Relaxed structures: I4/mmm Hf3Te2(001) on I4/mmm In(001)

4 cells of Hf3Te2(001) on 5 of In(001), with [100] along [120]; the film is strained by +0.5% and +0.5% in the plane and −0.1% along its normal. The learned potential PET-MAD placed the film on the substrate, for up to three pairs of terminations. DFT then relaxed up to 6 Å on each side of the interface, with the rest of the substrate held and the rest of the film rigid, and the same atoms of each slab alone.

The interface (24 Hf, 25 In and 16 Te atoms), relaxed in r2SCAN+rVV10:
65
Lattice="3.307 6.614 0 -6.614 3.307 0 0 0 40.96" pbc="T T F"
In -6.613 3.306 6.683
In -3.306 3.306 6.683
In 0.001 3.306 6.683
In -3.306 6.613 6.683
In 0.001 6.613 6.683
In -1.652 1.648 9.041
In -4.959 4.955 9.041
In -1.652 4.955 9.041
In 1.655 4.955 9.041
In -1.652 8.262 9.041
In 0 0 11.398
In -3.307 3.307 11.398
In 0 3.307 11.398
In -3.307 6.614 11.398
In 0 6.614 11.398
In -1.613 1.718 13.76
In -5.02 4.99 13.778
In -1.678 5.021 13.776
In 1.66 4.973 13.763
In -1.675 8.232 13.758
In -3.354 3.326 16.089
In 0.083 6.698 16.131
In -0.052 3.46 16.196
In -3.391 6.57 16.205
In -3.284 9.891 16.16
Te 0.459 1.695 19.32
Te -2.849 3.348 19.334
Te 2.106 5.016 19.319
Te -1.199 6.67 19.323
Hf -0.369 4.185 20.644
Hf -3.681 5.837 20.643
Hf 1.286 7.489 20.666
Hf -2.026 9.139 20.665
Hf 0.458 1.705 22.341
Hf -2.85 3.359 22.346
Hf 2.107 5.006 22.341
Hf -1.199 6.659 22.342
Hf -0.371 4.182 24.041
Hf -3.678 5.836 24.041
Hf 1.283 7.489 24.041
Hf -2.024 9.143 24.041
Te 0.456 1.701 25.351
Te -2.851 3.355 25.351
Te 2.109 5.008 25.351
Te -1.198 6.662 25.351
Te -0.371 4.181 28.443
Te -3.678 5.835 28.443
Te 1.282 7.488 28.443
Te -2.025 9.142 28.443
Hf 0.457 1.703 29.753
Hf -2.85 3.356 29.753
Hf 2.111 5.01 29.753
Hf -1.196 6.663 29.753
Hf -0.368 4.181 31.445
Hf -3.675 5.835 31.445
Hf 1.286 7.488 31.445
Hf -2.021 9.142 31.445
Hf 0.457 1.7 33.122
Hf -2.85 3.353 33.122
Hf 2.111 5.006 33.122
Hf -1.196 6.66 33.122
Te -0.367 4.179 34.439
Te -3.674 5.833 34.439
Te 1.286 7.486 34.439
Te -2.021 9.14 34.439

The strained slab of I4/mmm Hf3Te2(001) alone (24 Hf and 16 Te atoms), relaxed in r2SCAN+rVV10:
40
Lattice="3.307 6.614 0 -6.614 3.307 0 0 0 28.8" pbc="T T F"
Te 0.458 1.704 6.823
Te -2.849 3.358 6.823
Te 2.112 5.011 6.823
Te -1.195 6.665 6.823
Hf -0.368 4.185 8.156
Hf -3.675 5.838 8.156
Hf 1.285 7.492 8.156
Hf -2.022 9.145 8.156
Hf 0.459 1.705 9.84
Hf -2.848 3.358 9.84
Hf 2.112 5.012 9.84
Hf -1.195 6.665 9.84
Hf -0.369 4.185 11.544
Hf -3.676 5.839 11.544
Hf 1.285 7.492 11.544
Hf -2.022 9.146 11.544
Te 0.458 1.704 12.855
Te -2.849 3.358 12.855
Te 2.111 5.011 12.855
Te -1.196 6.665 12.855
Te -0.369 4.184 15.946
Te -3.676 5.838 15.946
Te 1.285 7.491 15.946
Te -2.022 9.145 15.946
Hf 0.46 1.706 17.256
Hf -2.848 3.359 17.256
Hf 2.113 5.013 17.256
Hf -1.194 6.666 17.256
Hf -0.366 4.184 18.948
Hf -3.673 5.838 18.948
Hf 1.288 7.491 18.948
Hf -2.019 9.145 18.948
Hf 0.459 1.703 20.626
Hf -2.848 3.356 20.626
Hf 2.113 5.01 20.626
Hf -1.194 6.663 20.626
Te -0.365 4.182 21.943
Te -3.672 5.836 21.943
Te 1.288 7.489 21.943
Te -2.019 9.143 21.943
